Relaxed surfaces of NaZr2As3O12 (R-3c)

Miller indices refer to the conventional cell with roughly a = 9.2 Å, c = 23.1 Å. A slab's termination, or an adsorbate's site, needn't be the most stable one. Unless it was free, the lattice is the bulk crystal's, which may come from another functional.

A (01-12) slab (12 As, 4 Na, 48 O and 8 Zr atoms), relaxed in r2SCAN with the first 26 atoms held:
72
Lattice="9.2118 0 0 0 9.3386 0 0 0 28.115" pbc="T T F"
O 3.653 4.085 11.908
O 0.953 8.754 11.908
Zr 4.606 2.222 12.187
Zr 0 6.891 12.187
As 7.87 3.535 12.689
As 5.947 8.204 12.689
O 5.53 0.488 12.755
O 6.2 3.453 12.821
O 8.288 5.157 12.755
O 7.617 8.122 12.821
O 8.571 2.661 13.937
O 5.247 7.33 13.937
Na 0 0.252 14.057
Na 4.606 4.921 14.057
O 3.965 2.512 14.178
O 0.641 7.182 14.178
O 1.595 1.72 15.294
O 3.011 6.389 15.294
O 3.682 0.016 15.36
As 3.264 1.638 15.426
O 0.924 4.685 15.36
As 1.341 6.307 15.426
Zr 0 2.951 15.927
Zr 4.606 7.62 15.927
O 8.259 1.088 16.207
O 5.559 5.757 16.207
O 5.07 2.158 7.555
O 8.64 6.955 7.578
Na 8.706 9.039 8.196
O 7.6 1.64 8.727
As 5.853 1.483 8.787
O 8.293 4.481 8.837
As 7.925 6.146 8.798
O 6.227 6.259 8.785
O 5.683 9.097 8.883
Zr 9.112 2.8 9.504
Zr 4.732 7.419 9.487
O 0.951 0.947 9.621
O 3.557 5.715 9.662
O 2.965 8.483 9.936
O 1.67 3.746 9.971
O 8.43 6.783 10.308
O 5.423 2.039 10.351
As 1.95 0.185 10.772
As 2.658 4.848 10.778
O 8.397 2.75 11.304
O 5.407 7.409 11.316
O 2.838 1.3 11.651
O 1.702 5.899 11.676
O 6.308 8.612 16.439
O 7.444 3.873 16.464
O 3.791 2.423 16.811
O 0.801 7.103 16.799
As 7.264 0.325 17.337
As 6.556 4.988 17.343
O 0.817 3.134 17.764
O 3.825 7.729 17.806
O 6.276 1.426 18.144
O 7.571 6.028 18.179
O 5.557 4.226 18.494
O 8.163 8.797 18.453
Zr 4.506 2.373 18.611
Zr 0.126 7.092 18.628
O 1.077 5.414 19.232
O 3.687 0.692 19.278
As 1.248 3.689 19.327
O 1.621 8.253 19.33
As 3.32 8.366 19.317
O 2.994 3.532 19.388
Na 4.1 5.472 19.919
O 4.034 7.557 20.537
O 0.465 3.015 20.56

A (10-14) slab (18 As, 6 Na, 72 O and 12 Zr atoms), relaxed in r2SCAN:
108
Lattice="9.2118 0 0 0 13.1174 0 0 0 28.8525" pbc="T T F"
O 4.013 2.991 7.518
O 5.198 9.55 7.518
O 4.313 0.179 7.556
O 4.899 6.738 7.556
O 1.845 1.279 8.123
Zr 4.772 4.784 8.116
O 7.367 7.838 8.123
Zr 4.44 11.343 8.116
As 3.444 1.521 8.249
As 5.767 8.08 8.249
O 6.544 4.284 8.632
O 2.667 10.842 8.632
O 8.165 2.071 9.148
O 1.047 8.63 9.148
Na 0.378 0.44 9.671
O 3.817 5.107 9.741
Na 8.834 6.999 9.671
O 5.395 11.666 9.741
As 7.425 3.343 9.821
As 1.787 9.902 9.821
O 3.942 1.645 9.879
O 5.27 8.204 9.879
O 8.368 4.555 10.518
O 0.844 11.114 10.518
O 6.23 2.924 10.942
O 2.982 9.483 10.942
O 1.62 5.49 11.236
O 7.592 12.049 11.236
As 3.256 5.275 11.35
As 5.955 11.834 11.35
Zr 4.618 2.047 11.766
Zr 4.594 8.606 11.766
O 5.219 0.035 12.051
O 3.71 3.883 12.136
O 3.993 6.593 12.051
O 5.502 10.442 12.136
O 0.64 0.264 12.16
O 8.572 6.823 12.16
O 0.789 2.938 12.45
Zr 9.204 4.834 12.416
O 8.423 9.497 12.45
Zr 0.008 11.393 12.416
O 3.007 1.313 12.92
O 6.205 7.872 12.92
As 1.345 1.485 13.074
As 7.866 8.044 13.074
O 7.507 4.24 13.369
O 1.704 10.798 13.369
O 5.582 2.234 13.642
O 3.63 8.793 13.642
O 0.968 5.381 14.152
O 8.244 11.939 14.152
Na 4.606 0.09 14.426
As 6.537 3.369 14.426
Na 4.606 6.648 14.426
As 2.675 9.928 14.426
O 0.968 1.357 14.701
O 8.244 7.916 14.701
O 5.582 4.504 15.21
O 3.63 11.063 15.21
O 7.507 2.498 15.483
O 1.704 9.057 15.483
As 1.345 5.252 15.778
As 7.866 11.811 15.778
O 3.007 5.425 15.933
O 6.205 11.984 15.933
Zr 9.204 1.904 16.436
O 0.789 3.8 16.403
Zr 0.008 8.463 16.436
O 8.423 10.358 16.403
O 3.71 2.855 16.716
O 0.64 6.474 16.692
O 5.502 9.414 16.716
O 8.572 13.033 16.692
O 3.993 0.145 16.801
O 5.219 6.703 16.801
Zr 4.618 4.691 17.086
Zr 4.594 11.249 17.086
As 3.256 1.463 17.503
As 5.955 8.021 17.503
O 1.62 1.248 17.617
O 7.592 7.806 17.617
O 6.23 3.814 17.911
O 2.982 10.372 17.911
O 8.368 2.183 18.335
O 0.844 8.741 18.335
As 7.425 3.395 19.031
O 3.942 5.093 18.973
As 1.787 9.954 19.031
O 5.27 11.651 18.973
O 3.817 1.631 19.111
O 5.395 8.189 19.111
Na 0.378 6.298 19.182
Na 8.834 12.857 19.182
O 8.165 4.667 19.705
O 1.047 11.225 19.705
O 6.544 2.454 20.221
O 2.667 9.013 20.221
As 3.444 5.217 20.603
As 5.767 11.775 20.603
Zr 4.772 1.954 20.737
O 1.845 5.459 20.73
Zr 4.44 8.512 20.737
O 7.367 12.018 20.73
O 4.899 0 21.297
O 4.013 3.746 21.334
O 4.313 6.559 21.297
O 5.198 10.305 21.334

A (11-26) slab (24 As, 8 Na, 96 O and 16 Zr atoms), relaxed in r2SCAN with the first 64 atoms held:
144
Lattice="13.1174 0 0 -6.4691 14.585 0 0 0 28.5342" pbc="T T F"
Zr -1.473 10.983 11.745
Zr 5.085 10.983 11.745
O 9.082 7.135 11.766
O 7.081 11.671 11.778
As 3.638 4.155 11.934
As -0.947 14.492 11.934
O 3.202 10.227 12
O 8.215 2.405 12.25
O 1.623 7.95 12.177
O 0.523 10.456 12.189
O 2.866 14.225 12.331
O 2.524 5.328 12.376
O -0.816 12.883 12.388
O -0.939 2.573 12.744
O 1.656 0.655 12.841
O 8.182 4.929 13.197
O 4.842 12.484 13.209
O 5.62 0.822 13.336
O 4.5 3.587 13.255
O 6.843 7.356 13.397
O 5.742 9.862 13.409
O 4.164 7.585 13.586
As 8.312 3.32 13.652
As 3.727 13.657 13.652
O 0.284 6.141 13.808
Zr 2.28 6.829 13.841
Zr 8.839 6.829 13.841
O -1.717 10.678 13.82
As 5.612 8.307 14.024
O -2.395 6.074 14.096
O -3.693 8.76 14.177
Na 0.448 11.835 14.267
Na 7.007 11.835 14.267
O 11.058 0.325 14.357
O 9.76 3.011 14.438
As 1.754 0.778 14.51
Zr 5.085 2.256 14.693
Zr 11.644 2.256 14.693
O 7.081 2.944 14.727
O 2.613 12.992 14.715
O 3.202 1.5 14.948
As -0.947 5.765 14.883
As -2.831 10.013 14.883
O 0.523 1.729 15.137
O -4.846 13.808 15.125
O 1.746 8.263 15.198
O -0.816 4.156 15.337
O 2.866 5.498 15.279
O -3.945 11.186 15.325
O 5.709 8.43 15.693
O 8.304 6.512 15.79
O 1.713 10.787 16.146
O 4.842 3.757 16.158
O -1.969 9.445 16.203
O -0.849 6.679 16.284
O 0.374 13.214 16.346
O 5.742 1.135 16.358
O -2.306 13.443 16.534
As 3.727 4.93 16.6
As 1.843 9.178 16.6
O 11.4 1.95 16.768
O 6.932 11.999 16.756
Zr -4.189 12.687 16.79
Zr 2.37 12.687 16.79
O -0.902 12.491 7.317
O 0.273 9.993 7.507
O -2.513 10.196 7.56
O 6.855 9.336 7.786
O 4.04 9.186 7.887
O 4.708 13.463 7.854
As -1.056 11.01 7.989
Zr 2.181 9.936 8.193
Zr 8.8 9.625 8.312
O 2.511 11.822 8.441
As 5.508 8.804 8.755
Na 0.282 13.637 8.849
As 3.622 13.048 8.997
Na 6.294 14.378 9.077
O 5.663 7.253 9.197
O 9.306 8.116 9.34
O 2.489 14.271 9.353
O -4.643 11.108 9.496
O -0.977 11.179 9.692
O 1.717 9.36 9.946
O 5.471 9.861 10.096
O -4.934 13.676 10.194
O -0.867 4.008 10.363
O -1.513 6.911 10.381
O 4.357 12.487 10.406
O 0.225 1.468 10.458
O 10.662 1.69 10.63
O 4.693 4.666 10.793
As -2.843 7.742 10.775
O 6.79 0.271 10.855
As -4.724 12.141 10.851
Zr 2.165 1.016 11.044
Zr 8.829 0.959 11.034
O 4.096 0.227 11.077
As -1.004 2.55 11.056
Na 6.339 6.138 11.206
O 2.686 2.86 11.284
O -2.445 9.318 11.299
Na 0.097 5.746 11.465
As 1.763 9.488 11.655
O -3.309 12.022 11.695
O 4.243 11.727 16.68
As -0.866 14.171 16.933
O 3.291 14.437 17.016
O 4.67 6.214 17.222
Na 7.138 3.25 17.292
O 3.291 8.817 17.369
As 8.386 6.494 17.5
Zr 5.262 8.076 17.568
Zr -1.452 8.163 17.602
O 0.541 8.776 17.589
As 5.59 11.523 17.635
Na 0.955 2.967 17.683
O 2.662 4.365 17.698
As 10.195 1.314 17.757
O 9.892 7.225 17.83
O 7.153 7.571 18.015
O 8.188 5.009 18.116
O -3.521 11.256 18.052
O 8.896 2.184 18.165
O 5.735 9.985 18.242
O -4.593 13.914 18.346
O -0.789 14.339 18.608
O 2.063 12.593 18.785
O 5.455 12.545 18.981
O 11.167 0.879 19.135
O -1.933 9.335 19.146
O 1.714 1.828 19.475
As -2.967 10.628 19.537
As 1.869 0.244 19.8
O -1.724 11.813 19.964
Zr 5.208 13.975 20.233
Zr -1.271 13.594 20.351
As 2.038 12.528 20.52
O -3.132 14.403 20.611
O -4.052 10.447 20.707
O -5.95 14.256 20.721
O 0.643 13.48 20.969
O 3.429 13.477 20.994
O 2.048 11.042 21.133

A (0001) slab (12 As, 4 Na, 48 O and 8 Zr atoms), relaxed in r2SCAN with the first 31 atoms held:
72
Lattice="9.2118 0 0 -4.6059 7.9776 0 0 0 29.8046" pbc="T T F"
O 7.49 0.073 11.886
O 0.924 1.454 11.886
Zr 0 5.318 11.893
O 5.403 6.45 11.886
O 5.559 1.368 13.249
O 3.011 2.479 13.249
O 5.247 4.13 13.249
As 6.529 0 13.257
As 1.341 2.324 13.257
O 0.641 3.847 13.265
O -1.595 5.499 13.265
As -3.264 5.654 13.257
O 0.953 6.609 13.265
O 0.797 1.527 14.628
Zr 4.606 2.659 14.622
O -3.682 6.523 14.628
O 2.884 7.904 14.628
Na 0 5.318 15.176
Zr 0 0 15.731
O 3.809 1.132 15.724
O 6.327 2.732 15.724
O 3.682 4.113 15.724
O 1.595 0.18 17.103
As 3.264 0.336 17.095
O 8.259 1.291 17.103
As 7.289 2.659 17.095
O -0.953 4.028 17.087
As 3.264 4.983 17.095
O 1.595 5.138 17.087
O 3.965 6.507 17.103
O -0.641 6.789 17.087
Na 0 0 7.789
O 4.115 0.654 8.24
O 6.588 3.237 8.24
O 3.115 4.087 8.24
Zr 4.606 2.659 8.87
O -0.649 1.526 9.384
O 3.609 6.652 9.384
O -2.959 7.777 9.384
As 3.275 0.164 9.672
As 7.432 2.754 9.672
As 3.11 5.059 9.672
O 3.355 1.727 10.325
O 6.039 2.041 10.325
O 4.425 4.209 10.325
O -1.095 3.972 10.609
O 1.713 5.043 10.609
O -0.618 6.94 10.609
Zr 0 0 10.853
Na 4.606 2.659 11.801
O 3.723 1.235 18.419
O 6.281 2.607 18.419
O 3.814 4.136 18.419
Na 0 0 18.577
Zr 0 5.318 18.625
Zr 4.606 2.659 19.675
O 0.529 3.665 19.721
O -1.697 5.687 19.721
O 1.167 6.604 19.721
O 7.786 0.624 20.017
O 1.254 0.922 20.017
O 4.778 6.431 20.017
As 1.305 2.481 20.673
As -3.109 5.607 20.673
As 1.804 7.867 20.673
O 5.22 1.048 20.861
O 2.904 2.933 20.861
O 5.694 3.996 20.861
Zr 0 0 21.518
O 0.451 2.011 22.081
O -3.09 6.582 22.081
O 2.639 7.363 22.081

A (0001) slab (18 As, 6 Na, 72 O and 12 Zr atoms), relaxed in r2SCAN with the first 31 atoms held:
108
Lattice="9.2118 0 0 -4.6059 7.9776 0 0 0 37.4807" pbc="T T F"
Zr 0 0 15.731
O 3.809 1.132 15.724
O 6.327 2.732 15.724
O 3.682 4.113 15.724
O 1.595 0.18 17.103
As 3.264 0.336 17.095
O 8.259 1.291 17.103
As 7.289 2.659 17.095
O -0.953 4.028 17.087
As 3.264 4.983 17.095
O 1.595 5.138 17.087
O 3.965 6.507 17.103
O -0.641 6.789 17.087
O 3.682 1.205 18.467
O 6.327 2.586 18.467
O 3.809 4.187 18.467
Zr 0 5.318 18.46
Na 0 0 19.014
Zr 4.606 2.659 19.569
O 0.797 3.791 19.562
O -1.721 5.392 19.562
O 0.924 6.773 19.562
O 5.247 1.188 20.941
O 0.641 1.471 20.925
O 3.011 2.839 20.941
As 1.341 2.995 20.933
O 5.559 3.95 20.941
As -2.683 5.318 20.933
O -3.653 6.687 20.925
As 1.341 7.642 20.933
O 3.011 7.798 20.925
Na 0 0 7.668
O 4.033 0.734 8.066
O 6.56 3.126 8.066
O 3.225 4.118 8.066
Zr 4.606 2.659 8.775
O -0.652 1.499 9.27
O 3.634 6.664 9.27
O -2.982 7.793 9.27
As 3.25 0.194 9.508
As 7.419 2.718 9.508
As 3.149 5.066 9.508
O 3.391 1.705 10.258
O 6.039 2.084 10.258
O -1.104 4.013 10.306
O 4.387 4.188 10.258
O 1.682 5.015 10.306
O -0.578 6.927 10.306
Zr 0 0 10.768
Zr 0 5.318 11.546
O 7.543 0.203 11.84
O 1.01 1.344 11.84
Na 4.606 2.659 11.827
O 5.265 6.431 11.84
O 0.54 3.807 12.881
O -1.579 5.607 12.881
O 1.039 6.542 12.881
As 1.29 2.328 13.189
As -3.235 5.696 13.189
As 1.944 7.931 13.189
O 5.535 1.265 13.359
O 2.934 2.552 13.359
O 5.348 4.161 13.359
O 0.595 1.625 14.541
O -3.496 6.65 14.541
O 2.901 7.68 14.541
Zr 4.606 2.659 14.724
Na 0 5.318 15.196
O 0.931 3.883 22.269
O -1.709 5.23 22.269
O 0.777 6.842 22.269
Zr 0 0 22.408
Na 4.606 2.659 23.174
Zr 0 5.318 23.396
O 1.714 0.262 23.46
O 8.127 1.353 23.46
O 3.976 6.362 23.46
O -0.743 3.805 24.624
O 1.682 5.431 24.624
O -0.939 6.719 24.624
As 2.641 0.059 24.876
As 7.84 2.257 24.876
As 3.337 5.661 24.876
O 3.558 1.453 25.072
O 6.174 2.354 25.072
O 4.086 4.17 25.072
O -0.619 1.535 26.167
Na 0 5.318 26.229
O 3.586 6.674 26.167
O -2.967 7.746 26.167
Zr 4.606 2.659 26.547
Zr 0 0 27.452
O 5.091 1.003 27.635
O 2.929 3.067 27.635
O 5.798 3.908 27.635
O 0.199 3.793 27.756
O -1.42 5.909 27.756
O 1.221 6.253 27.756
As 1.471 2.948 28.482
As -2.789 5.23 28.482
As 1.318 7.778 28.482
O 7.52 0.274 28.629
O 1.083 1.328 28.629
O 5.214 6.375 28.629
Zr 0 5.318 29.28
O 1.431 3.892 29.908
O -1.951 4.793 29.908
O 0.52 7.271 29.908

A (0001) slab (24 As, 8 Na, 96 O and 16 Zr atoms), relaxed in r2SCAN with the first 70 atoms held:
144
Lattice="9.2118 0 0 0 15.9553 0 0 0 30.3522" pbc="T T F"
O 7.49 0.073 11.886
O 0.924 1.454 11.886
Zr 0 5.318 11.893
O 5.403 6.45 11.886
O 2.884 8.051 11.886
O 5.53 9.432 11.886
Zr 4.606 13.296 11.893
O 0.797 14.428 11.886
O 5.559 1.368 13.249
O 3.011 2.479 13.249
O 5.247 4.13 13.249
O 0.953 9.346 13.249
O 7.617 10.457 13.249
O 0.641 12.108 13.249
As 6.529 0 13.257
As 1.341 2.324 13.257
O 0.641 3.847 13.265
O 7.617 5.499 13.265
As 5.947 5.654 13.257
O 0.953 6.609 13.265
As 1.923 7.978 13.257
As 5.947 10.301 13.257
O 5.247 11.825 13.265
O 3.011 13.476 13.265
As 1.341 13.632 13.257
O 5.559 14.587 13.265
O 0.797 1.527 14.628
Zr 4.606 2.659 14.622
O 5.53 6.523 14.628
O 2.884 7.904 14.628
O 5.403 9.505 14.628
Zr 0 10.637 14.622
O 0.924 14.501 14.628
O 7.49 15.882 14.628
Na 0 5.318 15.176
Na 4.606 13.296 15.176
Zr 0 0 15.731
O 3.809 1.132 15.724
O 6.327 2.732 15.724
O 3.682 4.113 15.724
Zr 4.606 7.978 15.731
O 8.414 9.109 15.724
O 1.721 10.71 15.724
O 8.288 12.091 15.724
O 1.595 0.18 17.103
As 3.264 0.336 17.095
O 8.259 1.291 17.103
As 7.289 2.659 17.095
O 8.259 4.028 17.087
As 3.264 4.983 17.095
O 1.595 5.138 17.087
O 3.965 6.507 17.103
O 8.571 6.789 17.087
O 6.2 8.158 17.103
As 7.87 8.313 17.095
O 3.653 9.268 17.103
As 2.683 10.637 17.095
O 3.653 12.005 17.087
As 7.87 12.96 17.095
O 6.2 13.116 17.087
O 8.571 14.484 17.103
O 3.965 14.767 17.087
O 3.682 1.205 18.467
O 6.327 2.586 18.467
O 3.809 4.187 18.467
Zr 0 5.318 18.46
O 8.288 9.183 18.467
O 1.721 10.564 18.467
O 8.414 12.164 18.467
Zr 4.606 13.296 18.46
O 8.662 3.945 8.048
O 6.078 13.787 8.152
Na 6.647 0.109 8.254
O 4.197 0.66 8.348
O 2.956 4.128 8.349
O 1.998 11.105 8.273
O 8.795 8.498 8.363
Zr 4.333 2.723 8.932
Zr 0.117 10.416 8.9
O 6.302 2.736 9.027
O 8.166 12.02 8.976
As 8.034 3.12 9.276
As 7.11 13.352 9.332
O 8.504 1.484 9.462
O 3.545 6.64 9.506
O 6.29 7.809 9.507
O 3.85 9.584 9.615
O 8.209 14.634 9.557
O 1.817 15.763 9.584
As 3.428 0.143 9.807
As 3.049 5.082 9.786
As 7.901 8.113 9.795
As 2.8 10.861 9.772
O 4.324 4.151 10.446
O 8.127 9.659 10.466
O 3.538 12.151 10.549
O 3.68 1.662 10.56
O 1.327 10.494 10.573
Zr 0.036 0.024 10.729
O 1.65 4.995 10.7
O 8.602 6.883 10.693
Zr 4.592 7.99 10.746
O 4.253 14.918 10.653
O 8.042 3.855 10.831
O 6.446 12.931 10.855
Na 5.971 2.854 11.569
Na 8.422 11.668 11.562
Na 5.396 6.946 18.79
Na 7.847 15.76 18.784
O 7.372 5.683 19.497
O 5.776 14.76 19.521
Zr 4.57 2.635 19.624
Zr 0.014 10.624 19.607
O 0.353 3.697 19.699
O 5.216 11.731 19.659
O 2.956 13.62 19.653
O 0.926 0.997 19.792
O 1.068 6.464 19.803
O 3.279 8.12 19.779
O 5.691 8.956 19.887
O 0.282 14.464 19.907
As 1.178 2.516 20.545
As 1.806 7.753 20.58
As 5.917 10.502 20.557
As 1.557 13.532 20.566
O 0.756 9.031 20.737
O 2.789 2.851 20.768
O 5.609 3.981 20.795
O 7.528 10.806 20.845
O 1.061 11.974 20.846
O 5.313 1.175 20.89
As 6.707 5.262 21.02
As 5.784 15.495 21.076
O 7.515 15.879 21.325
O 5.651 6.594 21.376
Zr 0.273 15.892 21.42
Zr 4.489 8.199 21.453
O 0.409 1.999 22.005
O 5.022 10.116 21.989
O 1.65 14.486 22.003
Na 7.171 2.55 22.098
O 2.608 7.51 22.079
O 7.74 4.827 22.2
O 5.156 14.67 22.305
